Relaxed surfaces of ZrSrBe4O7 (P63mc)

Miller indices refer to the conventional cell with roughly a = 5.6 Å, c = 9.2 Å. A slab's termination, or an adsorbate's site, needn't be the most stable one. Unless it was free, the lattice is the bulk crystal's, which may come from another functional.

A (10-10) slab (24 Be, 42 O, 6 Sr and 6 Zr atoms), relaxed in r2SCAN:
78
Lattice="5.5673 0 0 0 9.1034 0 0 0 29.9467" pbc="T T F"
O 1.397 3.256 7.805
O 4.17 3.256 7.805
Be 2.784 2.623 8.161
O 2.784 1.096 8.531
Sr 0 1.256 8.46
Zr 0 4.399 8.557
O 1.42 5.806 9.464
O 4.147 5.806 9.464
Be 1.419 7.306 9.669
Be 4.148 7.306 9.669
O 0 8.026 9.817
Be 2.784 0.679 10.021
Be 2.784 5.137 10.129
O 2.784 8.004 10.161
O 0 3.389 10.304
O 2.784 3.538 10.357
O 1.478 1.227 10.885
O 4.089 1.227 10.885
Be 1.446 2.88 10.974
Be 4.122 2.88 10.974
Zr 0 0.082 11.727
O 2.784 5.787 11.712
Sr 0 5.588 11.811
Be 2.784 7.388 11.825
O 1.309 3.311 12.59
O 4.258 3.311 12.59
O 1.432 7.885 12.557
O 4.135 7.885 12.557
Sr 2.784 1.147 13.37
O 0 1.186 13.449
Be 0 2.832 13.416
Zr 2.784 4.54 13.365
Be 1.378 7.398 14.149
Be 4.189 7.398 14.149
O 1.309 5.76 14.228
O 4.258 5.76 14.228
O 2.784 7.917 14.832
O 0 8.013 14.944
Be 0 0.596 14.969
O 0 3.461 15.003
Be 0 5.147 14.978
O 2.784 3.365 15.115
O 1.309 1.208 15.719
O 4.258 1.208 15.719
Be 1.378 2.846 15.798
Be 4.189 2.846 15.798
O 0 5.738 16.498
Be 0 7.384 16.53
Sr 2.784 5.698 16.577
Zr 2.784 9.092 16.581
O 1.432 3.334 17.39
O 4.135 3.334 17.39
O 1.309 7.863 17.357
O 4.258 7.863 17.357
Sr 0 1.036 18.135
Be 2.784 2.837 18.122
O 2.784 1.235 18.235
Zr 0 4.634 18.22
Be 1.446 7.431 18.973
Be 4.122 7.431 18.973
O 1.478 5.778 19.061
O 4.089 5.778 19.061
O 0 7.941 19.643
O 2.784 8.09 19.589
Be 2.784 0.586 19.817
O 2.784 3.453 19.786
Be 2.784 5.231 19.926
O 0 3.475 20.129
Be 1.419 2.754 20.278
Be 4.148 2.754 20.278
O 1.42 1.254 20.483
O 4.147 1.254 20.483
O 2.784 5.647 21.415
Zr 0 8.95 21.39
Sr 0 5.808 21.486
Be 2.784 7.174 21.785
O 1.397 7.808 22.142
O 4.17 7.808 22.142

A (11-20) slab (32 Be, 56 O, 8 Sr and 8 Zr atoms), relaxed in r2SCAN:
104
Lattice="9.1034 0 0 0 9.6428 0 0 0 26.6972" pbc="T T F"
O 3.04 3.272 7.722
O 7.592 6.371 7.722
O 5.935 4.251 7.789
O 1.383 5.392 7.789
Be 2.739 4.776 7.949
Be 7.291 4.867 7.949
Zr 4.65 3.264 8.893
Zr 0.098 6.379 8.893
O 5.759 1.443 9.151
Sr 1.106 3.151 9.247
O 8.146 4.497 9.217
O 3.594 5.146 9.217
Sr 5.658 6.492 9.247
O 1.207 8.199 9.151
O 8.054 0.016 9.316
O 3.502 9.626 9.316
Be 5.008 0.145 9.452
Be 7.259 1.317 9.495
Be 2.707 8.325 9.495
Be 0.456 9.497 9.452
O 1.225 0.823 10.4
O 5.776 8.82 10.4
O 7.815 2.35 10.521
Be 7.404 3.97 10.543
Be 2.853 5.673 10.543
O 3.264 7.292 10.521
Be 2.872 0.915 10.553
O 3.384 2.444 10.585
O 5.781 4.076 10.614
O 1.23 5.567 10.614
O 7.936 7.199 10.585
Be 7.424 8.728 10.553
O 1.192 3.268 11.934
Be 2.855 3.256 11.896
Be 0.61 4.802 11.896
Be 5.162 4.84 11.896
O 5.744 6.375 11.934
Be 7.407 6.386 11.896
O 3.364 0.16 11.966
Zr 9.085 1.553 11.993
Sr 5.624 1.758 11.991
O 8.021 4.785 11.955
O 3.47 4.857 11.955
Sr 1.072 7.885 11.991
Zr 4.534 8.09 11.993
O 7.916 9.482 11.966
O 3.325 2.408 13.278
Be 7.407 4.01 13.325
O 5.762 4.084 13.256
O 1.21 5.559 13.256
Be 2.855 5.632 13.325
O 7.877 7.235 13.278
O 1.21 0.737 13.441
Be 2.855 0.811 13.372
O 7.877 2.413 13.419
O 3.325 7.23 13.419
Be 7.407 8.832 13.372
O 5.762 8.906 13.441
O 3.47 0.036 14.742
Sr 1.072 3.063 14.706
Zr 4.534 3.268 14.704
O 7.916 4.661 14.731
O 3.364 4.982 14.731
Zr 9.085 6.375 14.704
Sr 5.624 6.579 14.706
O 8.021 9.607 14.742
Be 5.162 0.019 14.801
O 5.744 1.553 14.764
Be 7.407 1.565 14.801
O 1.192 8.09 14.764
Be 2.855 8.078 14.801
Be 0.61 9.624 14.801
O 1.23 0.746 16.084
O 7.936 2.378 16.112
Be 7.424 3.906 16.144
Be 2.872 5.736 16.144
O 3.384 7.265 16.112
O 5.781 8.897 16.084
Be 2.853 0.851 16.154
O 3.264 2.471 16.177
O 7.815 7.172 16.177
Be 7.404 8.792 16.154
O 5.776 3.998 16.297
O 1.225 5.644 16.297
Be 2.707 3.504 17.202
Be 0.456 4.676 17.246
Be 5.008 4.967 17.246
Be 7.259 6.139 17.202
O 3.502 4.805 17.381
O 8.054 4.838 17.381
O 3.594 0.324 17.48
Sr 5.658 1.671 17.451
O 1.207 3.378 17.546
O 5.759 6.265 17.546
Sr 1.106 7.972 17.451
O 8.146 9.318 17.48
Zr 0.098 1.558 17.804
Zr 4.65 8.085 17.804
Be 7.291 0.045 18.748
Be 2.739 9.597 18.748
O 1.383 0.571 18.909
O 5.935 9.072 18.909
O 7.592 1.55 18.975
O 3.04 8.093 18.975

A (21-30) slab (48 Be, 84 O, 12 Sr and 12 Zr atoms), relaxed in r2SCAN:
156
Lattice="9.1034 0 0 0 14.7296 0 0 0 26.3651" pbc="T T F"
O 3.267 9.693 7.6
O 3.498 2.635 7.922
O 1.278 0.968 8.026
O 5.769 6.764 8.213
Sr 1.184 8.583 8.227
Be 2.765 1.361 8.265
Zr 4.61 8.543 8.314
O 5.706 14.404 8.257
Be 7.297 6.729 8.623
O 3.23 12.412 8.554
Be 7.15 14.058 8.58
O 8.056 5.406 8.732
O 7.822 12.714 8.669
Be 2.876 3.757 8.791
O 3.492 5.29 8.764
Be 4.997 5.492 8.817
Be 2.767 10.954 8.774
O 1.174 3.837 8.919
Be 0.467 5.187 8.947
O 1.201 10.774 8.944
Sr 0.994 13.32 9.106
Sr 5.51 1.945 9.177
O 7.972 8.036 9.235
Zr 0.165 2.007 9.254
O 7.851 0.533 9.437
O 5.86 9.539 9.401
O 3.337 0.59 9.561
Be 7.384 9.44 9.607
Zr 4.481 13.527 9.579
O 1.221 6.346 9.673
O 3.429 7.826 9.689
Be 2.842 6.25 9.869
O 5.759 4.786 9.967
Be 7.352 12.131 10.03
Be 7.381 4.71 10.114
O 5.749 12.008 10.281
O 7.886 3.217 10.411
Be 0.665 10.492 10.401
O 3.284 3.088 10.482
O 3.514 10.426 10.459
O 8.05 10.505 10.497
Be 5.15 10.575 10.549
Be 2.867 1.525 10.793
O 1.242 8.974 10.789
O 1.208 1.597 10.869
Be 2.877 8.972 10.892
Be 7.354 0.038 11.011
O 5.747 0.065 11.093
Zr 0.032 7.349 11.157
O 7.885 13.226 11.224
O 7.853 5.734 11.354
O 3.301 5.858 11.4
Sr 5.634 7.375 11.374
O 3.409 13.103 11.446
O 1.255 11.499 11.51
Zr 4.523 4.168 11.626
Be 2.883 11.582 11.613
Sr 1.179 4.128 11.756
Be 7.408 2.636 11.888
O 5.76 9.99 11.944
O 5.769 2.556 11.964
Be 7.386 10.017 12.043
Be 5.157 1.038 12.194
O 8.017 1.076 12.222
Be 0.589 1.038 12.251
O 3.467 1.046 12.289
O 3.366 8.336 12.292
O 7.874 8.463 12.305
Be 2.853 14.186 12.476
Be 2.853 6.827 12.647
O 1.217 14.31 12.559
O 1.201 6.775 12.677
Zr 0.019 12.597 12.697
Sr 5.686 12.669 12.717
O 5.752 5.32 12.945
Be 7.4 5.27 12.879
O 7.928 3.718 13.052
O 7.898 10.989 13.214
O 3.347 11.105 13.152
O 3.376 3.647 13.313
O 1.201 2.045 13.421
Be 2.848 2.095 13.486
Sr 1.134 9.425 13.648
Be 7.405 0.538 13.719
O 5.752 0.59 13.688
Zr 4.571 9.498 13.668
O 5.768 7.785 13.807
Be 7.405 7.908 13.889
O 3.466 6.289 14.143
Be 5.141 6.327 14.114
O 8.019 6.319 14.076
O 3.323 13.632 14.06
O 7.918 13.758 14.073
Be 0.606 6.327 14.172
Be 2.834 12.078 14.322
O 1.217 4.809 14.402
O 1.208 12.104 14.421
Be 2.857 4.729 14.477
Sr 5.731 3.237 14.609
Zr 9.075 3.197 14.739
Be 7.434 10.513 14.753
O 7.961 8.991 14.919
O 5.806 10.595 14.855
O 7.853 1.507 14.965
O 3.302 1.63 15.011
Sr 1.082 14.72 14.991
O 3.333 8.869 15.141
Zr 4.584 0.016 15.208
O 1.195 7.3 15.272
Be 2.803 7.327 15.354
O 5.76 5.768 15.496
Be 7.429 13.122 15.473
Be 7.419 5.84 15.572
O 5.794 13.12 15.577
Be 0.598 11.519 15.816
O 7.836 4.277 15.884
O 3.498 11.59 15.868
O 8.066 11.668 15.906
O 3.334 4.148 15.954
Be 5.217 11.602 15.964
O 1.197 10.086 16.084
Be 2.829 2.655 16.251
Be 2.8 9.963 16.335
O 1.208 2.579 16.399
Be 7.394 1.115 16.496
O 5.773 1.019 16.692
O 7.98 14.268 16.676
O 7.889 6.775 16.804
Zr 9.033 8.568 16.786
Be 2.833 12.655 16.758
O 3.299 6.831 16.928
O 1.308 12.555 16.965
Zr 4.717 5.358 17.111
O 3.42 14.058 17.131
Sr 0.958 5.42 17.188
Sr 5.545 8.775 17.259
Be 5.019 2.178 17.418
O 5.726 3.527 17.446
O 5.753 11.321 17.421
Be 0.446 1.873 17.548
O 3.504 1.959 17.633
O 8.044 2.075 17.601
Be 7.428 3.608 17.574
Be 7.318 11.14 17.591
Be 2.746 0.636 17.742
O 3.271 9.38 17.696
Be 2.598 8.036 17.785
O 7.781 9.682 17.811
Be 7.317 6.004 18.1
O 1.154 7.69 18.108
Sr 5.736 13.511 18.138
Zr 0.058 13.552 18.051
O 1.217 0.601 18.152
O 5.83 6.397 18.339
O 8.05 4.73 18.443
O 7.818 12.401 18.766

A (11-21) slab (32 Be, 56 O, 8 Sr and 8 Zr atoms), relaxed in r2SCAN with the first 44 atoms held:
104
Lattice="9.6428 0 0 4.8214 9.5195 0 0 0 27.5344" pbc="T T F"
Be 9.643 9.277 11.595
O 10.399 5.117 11.693
Sr 1.607 0.276 11.753
O 6.335 0.333 11.771
O 5.578 5.069 11.848
Be 6.422 1.899 12.249
Be 10.443 6.66 12.244
Be 5.621 6.657 12.255
O 7.191 7.148 12.324
O 9.56 2.367 12.393
O 4.821 2.494 12.432
O 12.012 7.106 12.461
Zr 11.25 3.532 12.749
Be 4.821 4.111 12.926
O 8.886 9.47 13.024
Sr 8.036 4.628 13.084
O 3.308 4.686 13.102
O 13.708 9.422 13.179
Be 4.021 1.493 13.575
Be 8.843 1.49 13.586
Be 3.221 6.251 13.58
O 7.273 1.981 13.655
O 9.725 6.72 13.724
O 2.452 1.939 13.792
O 4.821 6.847 13.763
Zr 8.036 7.885 14.08
Be 4.821 8.464 14.257
O 5.578 4.303 14.355
O 6.335 9.039 14.433
Sr 11.25 8.981 14.415
O 10.399 4.255 14.51
Be 1.6 1.085 14.911
Be 5.621 5.846 14.906
Be 10.443 5.843 14.917
O 12.012 6.334 14.986
O 4.739 1.553 15.055
O 9.643 1.68 15.093
O 7.191 6.292 15.123
Zr 6.429 2.718 15.411
Be 9.643 3.297 15.588
Sr 3.214 3.814 15.746
O 13.708 8.656 15.686
O 8.13 3.872 15.764
O 8.886 8.608 15.841
O 4.486 1.412 7.814
Sr 6.906 0.358 8.188
O 6.626 2.901 8.401
Be 5.119 2.6 8.5
O 9.755 8.35 8.532
O 4.926 8.575 8.494
Zr 3.385 0.068 8.785
Be 0.252 0.375 9.121
O 1.554 1.225 9.134
O 5.59 5.924 9.131
Be 5.731 7.494 9.302
O 4.578 3.316 9.788
O 11.908 7.74 9.772
Be 10.387 7.756 9.761
O 7.207 8.028 9.825
Be 1.374 2.563 9.853
O 9.685 3.323 9.918
Zr 6.501 4.321 9.855
O 8.819 0.826 10.22
Sr 3.5 5.548 10.335
O 8.183 5.501 10.425
Be 9.474 4.709 10.506
O 3.985 0.73 10.582
Be 7.994 7.067 10.827
Be 4.016 2.348 10.914
Be 8.727 2.324 10.869
O 2.415 2.806 11.011
O 4.886 7.596 11.187
O 9.611 7.656 11.158
O 7.289 2.879 11.27
Zr 12.853 8.685 11.296
Be 3.969 0.711 16.232
Be 8.814 0.722 16.22
Be 8.025 5.449 16.223
O 7.221 1.081 16.449
O 2.424 1.174 16.395
O 9.653 6.073 16.421
O 4.914 5.853 16.466
Be 9.81 7.632 16.612
Zr 12.91 7.131 16.887
O 10.419 3.552 16.956
Sr 6.555 7.963 17.066
O 11.099 8.253 17.129
Be 10.602 5.065 17.191
Be 6.181 0.285 17.264
Be 5.916 5.019 17.335
O 5.768 3.463 17.404
O 4.857 0.983 17.639
O 7.3 5.573 17.662
O 9.321 1.086 17.812
O 11.888 5.466 17.919
Be 4.711 2.478 17.976
Zr 1.638 1.805 18.239
O 3.379 3.09 18.381
Sr 8.324 3.36 18.358
O 4.269 7.969 18.367
Be 4.852 9.327 18.67
Be 2.32 4.17 18.833
O 1.515 0.014 19.073
O 10.765 3.383 19.447
